Relaxed structures from a DFT study of Al on Ga's site at the threading screw (c-type) dislocation in GaN (P63mc)

They can include metastable forms and reference structures, such as a clean host or a free molecule. Learned potentials proposed many of the starting structures, and made any amorphous part.

The defect in the dipole's cell (AlGa335N336), relaxed in r2SCAN:
672
Lattice="17.5781 -19.2567 2.5678 20.6375 19.2567 -2.5087 0 0 10.3674" pbc="T T T"
N 15.379 13.302 -1.389
N 16.966 10.536 -1.338
N 23.314 10.558 -1.303
N 24.896 13.326 -1.292
N 20.139 10.552 -1.242
N 18.545 13.314 -1.188
N 21.722 13.323 -1.16
N 23.291 16.092 -0.991
Ga 13.75 8.7 -0.916
Ga 26.521 8.723 -0.888
N 20.114 16.084 -0.946
Ga 15.346 11.454 -0.799
Ga 15.344 5.95 -0.658
Ga 24.926 5.975 -0.677
Ga 16.941 8.704 -0.683
Ga 23.332 8.722 -0.667
Ga 24.926 11.474 -0.732
Ga 20.135 8.717 -0.597
Ga 18.536 11.46 -0.618
Ga 21.732 11.468 -0.597
Ga 16.933 14.21 -0.571
Ga 18.541 5.964 -0.508
Ga 21.733 5.978 -0.511
Ga 20.127 14.212 -0.459
Ga 23.321 14.22 -0.509
N 4.248 3.241 -0.252
Ga 16.954 3.213 -0.326
Ga 20.146 3.225 -0.277
Ga 23.331 3.243 -0.345
Ga 18.515 16.956 -0.239
Ga 21.703 16.964 -0.224
Ga 12.197 0.461 0.02
Ga 15.384 0.467 -0.008
Ga 18.568 0.471 0.006
Ga 21.738 0.485 0.016
Ga 24.882 0.525 -0.008
N 32.809 3.208 0.001
N 7.495 3.23 0.058
N 9.263 0.387 0.234
Ga 2.632 2.288 0.231
Ga 23.385 -2.259 0.386
Ga 5.827 2.287 0.352
Ga 34.458 2.259 0.383
N 28.25 -3.166 0.49
Ga 13.825 -2.284 0.481
N 9.052 5.951 0.502
N 31.229 5.961 0.473
Ga 26.564 -2.233 0.623
Ga 31.255 2.236 0.643
N 29.584 3.205 0.643
N 10.62 8.706 0.696
N 29.655 8.727 0.734
Ga 24.981 -5.013 0.786
N 8.947 -3.148 0.775
N 10.739 3.214 0.807
Ga 32.87 5.013 0.848
N 7.429 -5.928 0.918
Ga 12.243 -5.025 0.907
Ga 10.633 -2.245 0.937
Ga 9.05 2.385 0.871
Ga 7.393 5.032 0.872
N 28.066 5.962 0.929
N 12.221 5.946 0.972
N 13.792 8.699 1.04
Ga 10.649 -7.774 1.139
Ga 26.569 -7.78 1.082
Ga 8.986 7.78 1.15
N 26.486 8.729 1.068
Ga 28.151 -4.997 1.19
N 31.377 -3.164 1.15
N 15.391 11.442 1.155
N 24.9 11.495 1.223
N 5.813 -3.165 1.315
N 26.491 3.174 1.292
Ga 29.714 5.017 1.31
N 15.372 5.921 1.299
N 24.902 5.954 1.278
N 16.964 8.688 1.272
N 23.315 8.72 1.287
N 18.553 11.465 1.336
Ga 29.739 -7.788 1.447
Ga 9.062 -4.987 1.361
N 13.8 3.137 1.438
Ga 10.582 5.025 1.39
N 18.552 5.934 1.447
N 21.73 5.948 1.444
N 20.138 8.707 1.357
N 21.726 11.479 1.357
N 16.976 14.227 1.383
N 23.309 14.252 1.445
Ga 7.477 -7.774 1.497
N 34.517 -3.169 1.52
Ga 29.734 -2.2 1.54
Ga 12.163 7.788 1.537
Ga 28.115 7.799 1.544
N 20.138 14.236 1.494
N 16.972 3.166 1.631
N 23.334 3.184 1.613
Ga 13.756 10.537 1.647
Ga 31.326 -5.033 1.686
N 7.162 -0.372 1.662
N 28.243 0.362 1.721
N 20.155 3.179 1.679
Ga 26.523 10.563 1.715
N 18.547 16.994 1.715
N 21.713 17.001 1.73
Ga 5.876 -5.033 1.784
N 4.163 -0.391 1.805
Ga 28.119 2.3 1.832
Ga 26.529 5.05 1.806
Ga 15.346 7.783 1.84
Ga 24.931 7.808 1.848
Ga 15.369 13.257 1.842
Ga 7.396 -2.254 1.888
N 1.021 -0.41 1.854
N 32.872 -0.374 1.871
N 36.064 -0.412 1.923
N 15.413 0.394 1.948
Ga 13.751 5.028 1.868
Ga 16.95 10.527 1.893
Ga 23.334 10.558 1.926
Ga 24.929 13.317 1.936
N 12.25 0.29 1.975
N 18.589 0.418 1.962
N 21.775 0.427 1.973
N 24.979 0.419 1.956
Ga 18.544 7.791 1.997
Ga 21.738 7.805 2.001
Ga 20.14 10.547 1.988
Ga 18.542 13.288 2.041
N 29.531 -0.28 2.052
Ga 12.23 2.219 2.054
Ga 16.949 5.042 2.098
Ga 23.337 5.06 2.084
Ga 21.733 13.301 2.069
N 18.609 -16.023 2.25
Ga 4.248 -2.28 2.187
Ga 32.9 -2.293 2.154
N 2.619 2.351 2.187
Ga 20.145 5.051 2.163
Ga 23.321 16.057 2.236
N 15.396 -16.031 2.304
N 17.017 -2.337 2.278
N 20.209 -2.325 2.263
N 23.414 -2.318 2.345
Ga 8.805 0.343 2.308
Ga 15.381 2.288 2.317
Ga 24.946 2.321 2.277
N 34.443 2.341 2.343
N 5.805 2.38 2.301
Ga 20.127 16.042 2.281
N 13.837 -2.362 2.433
Ga 18.564 2.3 2.397
Ga 21.753 2.31 2.396
N 17 -13.291 2.501
N 20.212 -13.284 2.509
N 18.614 -5.071 2.485
N 21.813 -5.06 2.535
N 18.608 -10.549 2.605
N 17.01 -7.814 2.629
N 20.213 -7.806 2.616
N 15.418 -5.081 2.583
N 26.648 -2.334 2.601
Ga 2.6 0.461 2.588
Ga 5.716 0.474 2.583
N 31.231 2.421 2.635
N 13.788 -13.295 2.652
N 23.425 -13.288 2.69
N 15.402 -10.555 2.683
N 21.816 -10.544 2.683
N 25.012 -5.046 2.742
Ga 17.006 -0.453 2.7
Ga 20.183 -0.444 2.703
Ga 23.374 -0.427 2.732
Ga 34.479 0.44 2.69
Ga 31.361 0.543 2.69
Ga 37.653 0.452 2.667
Ga 17.014 -16.975 2.801
N 13.812 -7.818 2.794
N 23.415 -7.798 2.756
Ga 13.845 -0.46 2.752
Ga 26.58 -0.421 2.757
N 8.964 2.27 2.827
N 7.422 5.061 2.825
N 32.847 5.075 2.804
N 12.198 -10.541 2.908
N 25.017 -10.549 2.916
N 12.232 -5.093 2.859
N 10.679 -2.423 2.897
N 26.603 -7.795 3.038
Ga 18.617 -3.201 2.978
Ga 21.805 -3.187 3.016
Ga 4.202 3.213 2.975
Ga 15.416 -14.23 3.124
Ga 18.607 -14.222 3.058
Ga 21.793 -14.22 3.146
N 10.609 -7.774 3.097
N 28.203 -5.059 3.149
Ga 15.444 -3.211 3.066
Ga 10.716 -0.536 3.106
N 9.032 7.769 3.108
Ga 17.015 -11.473 3.236
Ga 20.202 -11.465 3.239
Ga 17.028 -5.962 3.203
Ga 20.21 -5.95 3.182
Ga 25.003 -3.163 3.192
Ga 32.873 3.195 3.224
Ga 15.43 -8.722 3.34
Ga 18.614 -8.713 3.255
Ga 21.798 -8.705 3.323
Ga 23.393 -5.939 3.312
N 9.01 -4.993 3.322
Ga 7.377 3.18 3.27
N 29.633 5.031 3.271
Ga 13.826 -11.474 3.386
Ga 23.385 -11.466 3.402
N 29.786 -7.797 3.404
Ga 13.853 -5.976 3.382
Ga 12.302 -3.242 3.363
N 10.627 4.972 3.352
Ga 24.976 -8.709 3.539
N 7.433 -7.757 3.454
N 29.932 -2.479 3.483
N 12.204 7.754 3.495
N 28.068 7.792 3.501
Ga 12.238 -8.708 3.568
Ga 26.559 -5.948 3.609
N 31.416 -5.085 3.635
N 13.791 10.53 3.604
Ga 10.65 -11.471 3.679
Ga 10.655 -5.936 3.725
N 5.845 -4.982 3.742
Ga 28.194 -3.23 3.714
Ga 8.979 5.927 3.726
Ga 31.289 5.942 3.698
N 26.488 10.562 3.671
N 7.428 -2.173 3.847
N 27.953 2.258 3.786
N 13.796 4.986 3.826
N 26.461 5.039 3.761
N 15.377 7.765 3.795
N 24.896 7.8 3.803
N 16.966 10.536 3.846
N 15.379 13.303 3.794
Ga 9.063 -8.699 3.899
Ga 28.15 -8.712 3.87
Ga 29.628 3.209 3.876
Ga 10.573 8.701 3.923
N 20.139 10.553 3.941
N 23.313 10.561 3.881
N 24.895 13.327 3.892
Ga 29.749 -5.967 4.036
Ga 9.079 -3.167 3.979
N 12.242 2.177 3.999
Ga 10.566 3.139 4
N 23.306 5.04 4.038
N 18.553 7.78 3.95
N 21.725 7.795 3.954
Ga 29.702 8.716 3.961
N 18.545 13.314 3.996
N 21.721 13.323 4.024
Ga 7.478 -5.933 4.145
N 32.985 -2.266 4.103
N 4.254 -2.233 4.143
Ga 29.724 -0.699 4.129
N 16.967 5.012 4.052
N 20.14 5.028 4.116
N 24.874 2.286 4.23
Ga 12.154 5.933 4.199
Ga 28.105 5.968 4.157
N 20.114 16.084 4.237
N 23.291 16.092 4.193
N 15.383 2.247 4.271
Ga 13.75 8.7 4.268
Ga 26.522 8.726 4.296
Ga 31.39 -3.304 4.401
N 18.559 2.265 4.351
N 21.728 2.277 4.35
Ga 15.346 11.454 4.385
Ga 5.895 -3.177 4.539
N 2.643 0.501 4.541
N 5.848 0.535 4.516
Ga 15.344 5.95 4.526
Ga 24.924 5.984 4.508
Ga 16.941 8.704 4.501
Ga 23.33 8.726 4.517
Ga 24.926 11.475 4.451
N 31.306 0.409 4.646
N 34.492 0.481 4.644
N 37.671 0.491 4.621
Ga 26.505 3.256 4.565
Ga 20.135 8.718 4.587
Ga 18.535 11.46 4.566
Ga 21.731 11.469 4.587
Ga 16.933 14.21 4.613
Ga 34.522 -3.229 4.747
N 13.777 -0.509 4.708
N 16.977 -0.491 4.655
N 20.159 -0.481 4.657
N 23.316 -0.475 4.685
N 26.402 -0.473 4.718
Ga 13.743 3.2 4.66
Ga 18.541 5.964 4.675
Ga 21.732 5.978 4.672
Ga 20.126 14.213 4.725
Ga 23.321 14.221 4.674
N 17.005 -16.918 4.758
Ga 23.325 3.244 4.841
N 18.601 -3.226 4.933
Ga 7.506 -0.404 4.901
Ga 28.008 0.518 4.929
N 4.248 3.241 4.932
Ga 16.953 3.213 4.857
Ga 20.143 3.226 4.907
Ga 18.515 16.956 4.945
N 18.604 -14.175 5.013
N 15.394 -3.233 5.022
N 21.808 -3.22 4.973
Ga 4.257 -0.449 5.038
Ga 21.703 16.964 4.959
N 15.404 -14.182 5.079
N 21.802 -14.166 5.099
N 20.215 -5.962 5.137
Ga 1.055 -0.461 5.082
Ga 32.89 -0.504 5.083
Ga 36.084 -0.475 5.148
N 10.464 -0.406 5.087
N 17.006 -11.443 5.189
N 20.21 -11.437 5.192
N 18.611 -8.703 5.209
N 17.007 -5.967 5.157
N 25.02 -3.213 5.153
Ga 12.197 0.461 5.204
Ga 15.384 0.467 5.176
Ga 18.567 0.471 5.189
Ga 21.737 0.484 5.199
Ga 24.879 0.521 5.179
N 7.495 3.23 5.242
N 32.807 3.208 5.186
N 13.804 -11.445 5.341
N 15.405 -8.707 5.294
N 21.817 -8.702 5.277
N 13.797 -5.965 5.339
N 23.423 -5.96 5.269
N 12.167 -3.207 5.327
N 23.412 -11.447 5.356
N 9.263 0.387 5.417
Ga 2.632 2.288 5.414
Ga 15.415 -16.062 5.531
Ga 18.601 -16.051 5.478
N 12.199 -8.704 5.525
N 25.018 -8.715 5.495
Ga 17.008 -2.284 5.507
Ga 20.196 -2.278 5.49
Ga 5.827 2.287 5.536
N 10.607 -11.466 5.636
N 26.622 -5.953 5.568
Ga 23.384 -2.26 5.569
Ga 34.456 2.259 5.567
Ga 17.011 -13.304 5.73
Ga 20.194 -13.295 5.738
N 10.591 -5.937 5.684
Ga 18.612 -5.035 5.714
N 28.251 -3.166 5.674
Ga 13.825 -2.284 5.665
N 9.052 5.951 5.686
N 31.227 5.96 5.657
Ga 18.608 -10.545 5.835
N 28.199 -8.725 5.828
Ga 20.205 -7.786 5.846
Ga 15.426 -5.039 5.813
Ga 21.8 -5.027 5.764
Ga 26.564 -2.234 5.805
Ga 31.25 2.237 5.829
N 29.576 3.202 5.824
Ga 13.831 -13.304 5.879
Ga 23.377 -13.301 5.916
Ga 15.423 -10.549 5.912
Ga 21.794 -10.541 5.912
N 9.02 -8.702 5.856
Ga 17.019 -7.792 5.859
N 10.62 8.706 5.88
N 29.655 8.726 5.918
Ga 13.833 -7.793 6.024
Ga 23.392 -7.783 5.985
N 29.792 -5.951 5.993
Ga 24.981 -5.014 5.97
N 8.947 -3.147 5.959
N 10.739 3.214 5.991
Ga 32.868 5.013 6.032
Ga 24.979 -10.551 6.144
Ga 12.238 -10.548 6.135
N 7.43 -5.927 6.102
Ga 12.243 -5.025 6.09
Ga 10.633 -2.245 6.121
Ga 9.05 2.385 6.055
Ga 7.393 5.032 6.055
N 28.061 5.957 6.114
N 12.221 5.946 6.156
N 13.792 8.699 6.223
Ga 10.65 -7.773 6.323
Ga 26.569 -7.78 6.265
N 31.376 -3.163 6.335
Ga 8.986 7.78 6.333
N 26.486 8.728 6.251
N 15.391 11.443 6.338
Ga 28.151 -4.996 6.374
N 24.9 11.494 6.407
Ga 9.063 -4.986 6.545
N 5.813 -3.165 6.498
N 26.494 3.172 6.518
Ga 29.711 5.013 6.493
N 15.371 5.921 6.483
N 24.907 5.95 6.466
N 16.964 8.688 6.455
N 20.139 8.707 6.54
N 23.315 8.719 6.472
N 18.553 11.465 6.52
N 21.726 11.479 6.541
Ga 29.739 -7.788 6.631
N 13.8 3.137 6.622
Ga 10.582 5.025 6.574
N 18.552 5.934 6.63
N 21.73 5.948 6.627
N 16.976 14.227 6.567
N 23.309 14.252 6.629
Ga 7.478 -7.773 6.681
N 34.516 -3.169 6.704
Ga 29.733 -2.199 6.725
Ga 12.163 7.788 6.721
Ga 28.114 7.796 6.727
N 20.138 14.236 6.678
N 7.162 -0.372 6.846
N 16.972 3.166 6.815
N 23.334 3.183 6.799
Ga 13.756 10.537 6.831
Ga 31.326 -5.033 6.87
N 28.245 0.367 6.913
N 20.153 3.179 6.863
Ga 26.523 10.563 6.899
N 18.547 16.994 6.898
N 21.713 17.002 6.914
Ga 5.876 -5.032 6.967
N 1.021 -0.41 7.037
N 4.163 -0.391 6.989
Ga 28.121 2.298 7.038
Ga 26.529 5.047 7.013
Ga 15.346 7.783 7.024
Ga 24.932 7.807 7.032
Ga 15.369 13.258 7.025
Ga 7.396 -2.253 7.072
N 32.872 -0.374 7.055
N 36.064 -0.411 7.107
N 15.413 0.394 7.132
N 18.588 0.418 7.145
N 24.975 0.419 7.145
Ga 13.751 5.028 7.052
Ga 16.95 10.528 7.076
Ga 23.334 10.558 7.11
Ga 24.929 13.316 7.119
N 29.533 -0.278 7.24
N 12.25 0.29 7.159
N 21.774 0.426 7.156
Ga 12.23 2.219 7.238
Ga 18.544 7.791 7.181
Ga 21.738 7.804 7.185
Ga 20.14 10.547 7.172
Ga 18.542 13.288 7.225
Ga 32.9 -2.292 7.338
Ga 16.949 5.042 7.281
Ga 20.145 5.052 7.347
Ga 23.337 5.059 7.268
Ga 21.734 13.301 7.252
N 18.609 -16.023 7.434
Ga 4.248 -2.28 7.371
N 20.209 -2.325 7.446
N 2.619 2.351 7.371
Ga 23.321 16.057 7.42
N 15.395 -16.032 7.488
N 17.017 -2.337 7.462
N 23.414 -2.319 7.529
Ga 8.805 0.343 7.492
Ga 15.38 2.288 7.501
Ga 24.942 2.319 7.471
N 34.441 2.341 7.527
N 5.804 2.38 7.485
Ga 20.127 16.042 7.465
N 13.836 -2.362 7.617
Ga 18.564 2.3 7.581
Ga 21.752 2.31 7.58
N 17 -13.291 7.685
N 20.212 -13.284 7.693
N 18.614 -5.071 7.668
N 21.813 -5.061 7.719
N 13.787 -13.295 7.836
N 18.608 -10.549 7.789
N 17.01 -7.814 7.813
N 20.213 -7.806 7.8
N 15.418 -5.081 7.767
N 26.647 -2.335 7.783
Ga 2.6 0.462 7.772
Ga 5.716 0.474 7.767
N 31.226 2.422 7.82
N 23.425 -13.288 7.874
N 15.401 -10.555 7.866
N 21.816 -10.545 7.867
N 23.415 -7.798 7.94
N 25.012 -5.047 7.926
Ga 13.845 -0.46 7.936
Ga 17.005 -0.453 7.883
Ga 20.182 -0.444 7.887
Ga 23.37 -0.429 7.916
Ga 26.576 -0.424 7.941
Ga 34.478 0.44 7.874
Ga 31.362 0.544 7.875
Ga 37.653 0.452 7.851
Ga 17.014 -16.975 7.985
N 13.811 -7.818 7.977
N 12.231 -5.093 8.043
N 8.964 2.27 8.011
N 7.422 5.061 8.009
N 32.846 5.076 7.988
N 12.198 -10.542 8.092
N 25.017 -10.549 8.1
N 10.679 -2.423 8.081
Ga 18.607 -14.222 8.242
N 26.603 -7.795 8.222
Ga 15.444 -3.211 8.25
Ga 18.616 -3.201 8.162
Ga 21.804 -3.188 8.2
Ga 4.202 3.213 8.158
Ga 15.416 -14.23 8.307
Ga 21.793 -14.22 8.329
N 10.608 -7.775 8.281
N 28.203 -5.058 8.333
Ga 10.716 -0.536 8.29
N 9.032 7.769 8.291
Ga 17.015 -11.473 8.419
Ga 20.202 -11.465 8.422
Ga 18.614 -8.713 8.439
Ga 17.028 -5.962 8.387
Ga 20.21 -5.951 8.366
Ga 25.003 -3.163 8.376
Ga 32.869 3.196 8.407
Ga 15.43 -8.723 8.524
Ga 21.798 -8.705 8.506
Ga 23.392 -5.94 8.496
N 9.01 -4.993 8.506
Ga 12.302 -3.242 8.547
Ga 7.377 3.18 8.454
N 10.627 4.972 8.536
N 29.63 5.031 8.454
Ga 13.826 -11.474 8.569
Ga 23.385 -11.466 8.585
N 7.433 -7.757 8.638
N 29.786 -7.796 8.588
Ga 13.853 -5.976 8.566
Ga 24.976 -8.709 8.722
N 29.931 -2.475 8.669
N 12.205 7.754 8.679
N 28.064 7.784 8.685
Ga 12.238 -8.708 8.752
Ga 26.559 -5.948 8.792
N 31.416 -5.084 8.819
N 13.791 10.53 8.787
Ga 10.649 -11.473 8.863
Ga 10.655 -5.937 8.909
N 5.845 -4.982 8.926
Ga 28.194 -3.23 8.898
Ga 8.979 5.927 8.91
Ga 31.287 5.941 8.882
N 26.488 10.56 8.855
N 7.428 -2.173 9.03
N 27.918 2.289 8.996
N 13.796 4.986 9.01
N 26.461 4.988 8.977
N 15.377 7.765 8.979
N 24.899 7.792 8.986
Ga 9.063 -8.7 9.084
Ga 28.15 -8.712 9.054
Ga 29.614 3.213 9.067
N 18.553 7.78 9.134
N 21.725 7.794 9.138
Ga 10.573 8.701 9.107
Ga 29.699 8.712 9.144
Ga 29.749 -5.967 9.22
Ga 9.079 -3.167 9.163
N 12.242 2.177 9.183
Ga 10.566 3.139 9.183
N 16.967 5.012 9.236
N 23.304 5.039 9.22
Ga 7.478 -5.933 9.329
N 32.986 -2.265 9.286
N 4.254 -2.233 9.327
Ga 29.722 -0.694 9.314
N 20.14 5.027 9.3
Ga 28.097 5.958 9.342
N 24.905 2.308 9.426
Ga 12.154 5.933 9.383
N 15.384 2.247 9.455
N 18.561 2.266 9.535
N 21.733 2.277 9.533
Ga 31.39 -3.303 9.585
Ga 5.895 -3.177 9.723
N 2.643 0.501 9.725
N 5.848 0.535 9.7
N 16.978 -0.49 9.838
N 20.16 -0.481 9.841
N 31.306 0.41 9.831
N 34.492 0.481 9.827
N 37.671 0.491 9.805
Ga 13.743 3.2 9.844
Al 26.493 3.24 9.754
N 17.004 -16.918 9.942
Ga 34.522 -3.229 9.93
N 13.777 -0.509 9.892
N 23.318 -0.472 9.868
N 26.4 -0.476 9.899
N 18.602 -3.226 10.117
Ga 7.506 -0.404 10.085
Ga 28.001 0.525 10.107
N 18.604 -14.175 10.197
N 15.394 -3.233 10.206
N 21.809 -3.218 10.156
Ga 4.257 -0.449 10.222
N 15.404 -14.182 10.263
N 21.802 -14.166 10.283
N 17.007 -5.967 10.341
N 20.215 -5.962 10.321
N 25.021 -3.213 10.337
Ga 1.055 -0.461 10.266
Ga 32.89 -0.505 10.267
Ga 36.084 -0.475 10.332
N 10.464 -0.406 10.271
N 17.006 -11.443 10.373
N 20.209 -11.437 10.376
N 18.611 -8.703 10.393
N 13.803 -11.445 10.524
N 23.412 -11.447 10.54
N 15.405 -8.707 10.478
N 21.817 -8.702 10.461
N 13.796 -5.965 10.522
N 23.423 -5.96 10.453
N 12.167 -3.208 10.511
Ga 15.414 -16.062 10.714
Ga 18.601 -16.051 10.661
N 12.199 -8.705 10.709
N 25.018 -8.715 10.679
Ga 17.008 -2.284 10.691
Ga 20.196 -2.277 10.674
N 10.606 -11.467 10.82
N 26.622 -5.953 10.752
Ga 17.011 -13.304 10.914
Ga 20.194 -13.295 10.922
N 10.59 -5.938 10.868
Ga 18.612 -5.034 10.898
Ga 21.8 -5.026 10.947
Ga 18.607 -10.544 11.019
N 9.019 -8.705 11.04
N 28.199 -8.725 11.012
Ga 17.019 -7.792 11.043
Ga 20.205 -7.786 11.03
Ga 15.426 -5.039 10.997
Ga 13.83 -13.305 11.062
Ga 23.377 -13.301 11.1
Ga 15.423 -10.549 11.096
Ga 21.794 -10.541 11.096
Ga 13.832 -7.793 11.207
Ga 23.392 -7.783 11.168
N 29.792 -5.951 11.177
Ga 24.979 -10.551 11.328
Ga 12.237 -10.548 11.319
